Relaxed structures from a DFT study of the Σ13 (320)[001] symmetric tilt grain boundary in diamond-cubic C

They can include metastable forms and reference structures, such as a clean host or a free molecule. Learned potentials proposed many of the starting structures, and made any amorphous part.

One form of the boundary (C80), relaxed in r2SCAN:
80
Lattice="3.56 0 0 1.78 6.4179 0 0 0 19.8912" pbc="T T T"
C 0.55 0.748 0.031
C 3.218 1.985 0.256
C 4.108 3.209 0.538
C 3.218 4.433 0.82
C 4.11 5.67 1.045
C 1.445 0.495 1.257
C 2.334 1.742 1.487
C 1.438 2.97 1.786
C 2.323 4.187 2.067
C 4.995 5.418 2.284
C 0.553 0.242 2.473
C 3.236 1.494 2.688
C 4.111 2.728 3.043
C 3.211 3.946 3.346
C 4.087 5.169 3.532
C 3.206 6.406 3.69
C 2.369 1.259 3.855
C 1.491 2.47 4.273
C 2.286 3.707 4.675
C 4.923 4.933 4.822
C 2.255 6.142 4.893
C 3.23 0.96 5.015
C 0.89 1.874 5.511
C 2.11 0.96 6.007
C 3.086 6.142 6.129
C 3.977 4.933 6.199
C 3.054 3.707 6.347
C 3.849 2.47 6.749
C 2.971 1.259 7.166
C 2.134 6.406 7.332
C 4.813 5.169 7.489
C 2.129 3.946 7.675
C 1.229 2.728 7.978
C 2.104 1.494 8.333
C 1.227 0.242 8.548
C 3.905 5.418 8.738
C 3.017 4.187 8.954
C 3.902 2.97 9.236
C 3.006 1.742 9.534
C 0.335 0.495 9.765
C 4.79 5.67 9.976
C 2.122 4.433 10.202
C 1.232 3.209 10.483
C 2.122 1.985 10.765
C 1.23 0.748 10.991
C 3.895 5.923 11.202
C 3.006 4.676 11.432
C 3.902 3.448 11.731
C 3.017 2.231 12.012
C 0.345 1 12.229
C 4.788 6.176 12.419
C 2.104 4.924 12.634
C 1.229 3.69 12.989
C 2.129 2.472 13.292
C 1.253 1.249 13.478
C 2.134 0.012 13.635
C 2.971 5.159 13.801
C 3.849 3.948 14.218
C 3.054 2.711 14.62
C 3.086 0.276 14.838
C 0.417 1.485 14.768
C 2.11 5.458 14.96
C 4.45 4.544 15.456
C 3.23 5.458 15.952
C 2.255 0.276 16.074
C 1.363 1.485 16.145
C 2.286 2.711 16.292
C 1.491 3.948 16.694
C 2.369 5.159 17.111
C 3.206 0.012 17.277
C 0.527 1.249 17.435
C 3.211 2.472 17.621
C 4.111 3.69 17.923
C 3.236 4.924 18.279
C 4.113 6.176 18.494
C 1.435 1 18.683
C 2.323 2.231 18.9
C 1.438 3.448 19.181
C 2.334 4.676 19.48
C 5.005 5.923 19.71

The cleaved cell (C80), relaxed in r2SCAN:
80
Lattice="3.56 0 0 1.78 6.4179 0 0 0 32.8912" pbc="T T F"
C 1.785 1.173 6.955
C 3.065 6.304 7.06
C 3.817 5.004 7.214
C 3.194 3.712 7.402
C 4.01 2.361 7.651
C 2.985 1.28 7.884
C 2.035 6.417 8.111
C 4.82 5.163 8.327
C 2.147 3.908 8.562
C 1.26 2.688 8.891
C 2.131 1.479 9.173
C 1.225 0.244 9.382
C 3.902 5.411 9.599
C 3.026 4.177 9.838
C 3.917 2.952 10.115
C 3.03 1.718 10.383
C 0.349 0.483 10.615
C 4.798 5.662 10.835
C 2.13 4.422 11.072
C 1.244 3.194 11.354
C 2.134 1.967 11.621
C 1.244 0.734 11.848
C 3.907 5.912 12.065
C 3.017 4.665 12.299
C 3.914 3.434 12.597
C 3.03 2.215 12.871
C 0.358 0.986 13.089
C 4.8 6.163 13.281
C 2.116 4.912 13.499
C 1.241 3.676 13.854
C 2.141 2.457 14.153
C 1.266 1.236 14.34
C 3.927 6.417 14.499
C 2.983 5.146 14.665
C 3.861 3.934 15.082
C 3.067 2.697 15.482
C 0.429 1.472 15.631
C 3.098 0.263 15.702
C 2.123 5.445 15.824
C 4.463 4.531 16.319
C 3.243 5.445 16.815
C 2.268 0.263 16.939
C 1.376 1.472 17.011
C 2.298 2.697 17.159
C 1.504 3.934 17.557
C 2.383 5.146 17.974
C 4.999 6.417 18.143
C 0.54 1.235 18.303
C 3.225 2.456 18.488
C 4.125 3.676 18.785
C 3.249 4.912 19.139
C 4.125 6.163 19.361
C 1.448 0.984 19.555
C 2.336 2.213 19.771
C 1.452 3.433 20.039
C 2.348 4.666 20.337
C 5.017 5.913 20.58
C 0.562 0.732 20.799
C 3.234 1.963 21.023
C 4.124 3.193 21.279
C 3.233 4.424 21.557
C 4.121 5.662 21.811
C 1.451 0.481 22.041
C 2.341 1.714 22.265
C 1.46 2.946 22.511
C 2.349 4.183 22.785
C 5.018 5.413 23.047
C 0.554 0.228 23.282
C 3.218 1.476 23.502
C 4.123 2.71 23.719
C 3.251 3.92 24.004
C 4.138 5.143 24.325
C 3.252 6.397 24.557
C 2.246 1.231 24.775
C 1.416 2.511 25.007
C 2.442 3.592 25.243
C 1.625 4.946 25.487
C 2.249 6.237 25.671
C 3.276 1.117 25.826
C 3.776 2.403 25.937

The cleaved cell (C80), relaxed in r2SCAN:
80
Lattice="3.56 0 0 1.78 6.4179 0 0 0 32.8912" pbc="T T F"
C 3.361 3.903 6.864
C 3.863 2.62 6.981
C 3.109 1.324 7.143
C 0.176 0.035 7.325
C 4.701 5.101 7.563
C 2.163 4.014 7.794
C 1.332 2.735 8.033
C 2.107 1.485 8.257
C 1.222 0.233 8.488
C 3.889 5.427 8.801
C 3.017 4.213 9.078
C 3.922 2.979 9.305
C 3.026 1.734 9.536
C 0.341 0.505 9.769
C 4.791 5.692 10.021
C 2.12 4.447 10.278
C 1.239 3.214 10.543
C 2.13 1.987 10.786
C 1.24 0.757 11.012
C 3.901 5.94 11.247
C 3.011 4.691 11.493
C 3.907 3.456 11.784
C 3.025 2.237 12.047
C 0.352 1.01 12.262
C 4.794 6.19 12.463
C 2.11 4.937 12.686
C 1.235 3.7 13.038
C 2.135 2.48 13.331
C 1.26 1.26 13.517
C 2.141 0.025 13.68
C 2.977 5.172 13.851
C 3.855 3.959 14.266
C 3.062 2.721 14.663
C 0.423 1.497 14.81
C 3.092 0.289 14.884
C 2.117 5.471 15.008
C 4.456 4.556 15.504
C 3.237 5.471 15.999
C 2.262 0.289 16.12
C 1.37 1.498 16.192
C 2.292 2.722 16.343
C 1.499 3.959 16.742
C 2.377 5.171 17.157
C 3.213 0.025 17.323
C 0.534 1.262 17.484
C 3.219 2.482 17.674
C 4.119 3.7 17.973
C 3.243 4.937 18.322
C 4.12 6.19 18.539
C 1.442 1.013 18.735
C 2.33 2.24 18.958
C 1.446 3.457 19.232
C 2.342 4.688 19.518
C 5.013 5.939 19.752
C 0.559 0.763 19.978
C 3.227 1.993 20.214
C 4.114 3.214 20.482
C 3.223 4.445 20.739
C 4.117 5.689 20.97
C 1.454 0.512 21.209
C 2.344 1.748 21.463
C 1.449 2.97 21.734
C 2.33 4.197 21.965
C 5.001 5.442 22.194
C 0.555 0.26 22.434
C 3.252 1.496 22.699
C 4.135 2.733 23.012
C 3.21 3.964 23.193
C 4.078 5.186 23.391
C 3.188 6.415 23.649
C 2.382 1.248 23.911
C 1.548 2.46 24.311
C 2.407 3.816 24.495
C 4.88 4.859 24.656
C 2.097 6.083 24.953
C 3.183 0.951 25.213
C 0.929 1.719 25.521
C 3.665 4.583 25.554
C 3.153 5.836 25.928
C 1.9 0.794 26.027
